Relaxed point defects in SiTaAs (P4/nmm)

Each is one defect in a periodic cell, named by the atoms that it adds and removes. Nearby atoms may have rearranged, and its site needn't be the most stable one. Unless it was free, the lattice is the bulk crystal's, which may come from another functional.

One interstitial H atom (As16HSi16Ta16), relaxed in r2SCAN with the lattice free:
49
Lattice="-7.0066 -7.0066 0 -7.0066 7.0066 0 7.0066 0 -7.9267" pbc="T T T"
Si 2.631 0.831 -7.901
Si 0.87 2.591 -7.901
Si 4.391 2.591 -7.901
Si 2.631 4.351 -7.901
Ta -2.62 -2.659 -5.911
Ta 0.856 -2.641 -5.939
Ta -6.151 0.817 -5.939
Ta -2.602 0.817 -5.939
Ta 0.875 0.835 -5.911
Ta 4.387 0.835 -5.911
Ta 0.875 4.347 -5.911
Ta -2.602 4.366 -5.939
As -4.376 2.591 -5.283
As -4.376 -4.415 -4.853
As -0.876 -4.415 -4.854
As -4.376 -0.916 -4.854
As 2.631 -0.909 -4.854
As -0.869 2.591 -4.854
As -7.879 -0.912 -4.832
As -0.873 -0.912 -4.832
H -4.376 2.591 -3.725
As -6.125 -2.666 -3.082
As -2.627 -2.666 -3.082
As -9.633 0.842 -3.082
As -6.126 0.841 -3.073
As -2.626 0.841 -3.073
As 0.881 0.842 -3.082
As -6.126 4.341 -3.073
As -2.626 4.341 -3.073
Ta -4.376 -4.415 -2.019
Ta -7.879 -0.912 -2.025
Ta -4.376 -0.906 -2.021
Ta -0.873 -0.912 -2.025
Ta -7.873 2.591 -2.021
Ta -0.879 2.591 -2.021
Ta -4.376 6.088 -2.021
Ta -4.376 2.591 -1.91
Si -6.138 -4.415 -0.026
Si -7.885 -2.662 -0.011
Si -4.376 -2.653 -0.026
Si -9.63 -0.918 -0.011
Si -6.129 -0.906 -0.011
Si -2.623 -0.906 -0.011
Si -11.383 0.829 -0.026
Si -7.873 0.838 -0.011
Si -0.879 0.838 -0.011
Si -9.62 2.591 -0.026
Si -7.873 4.344 -0.011
Si -6.129 6.089 -0.011
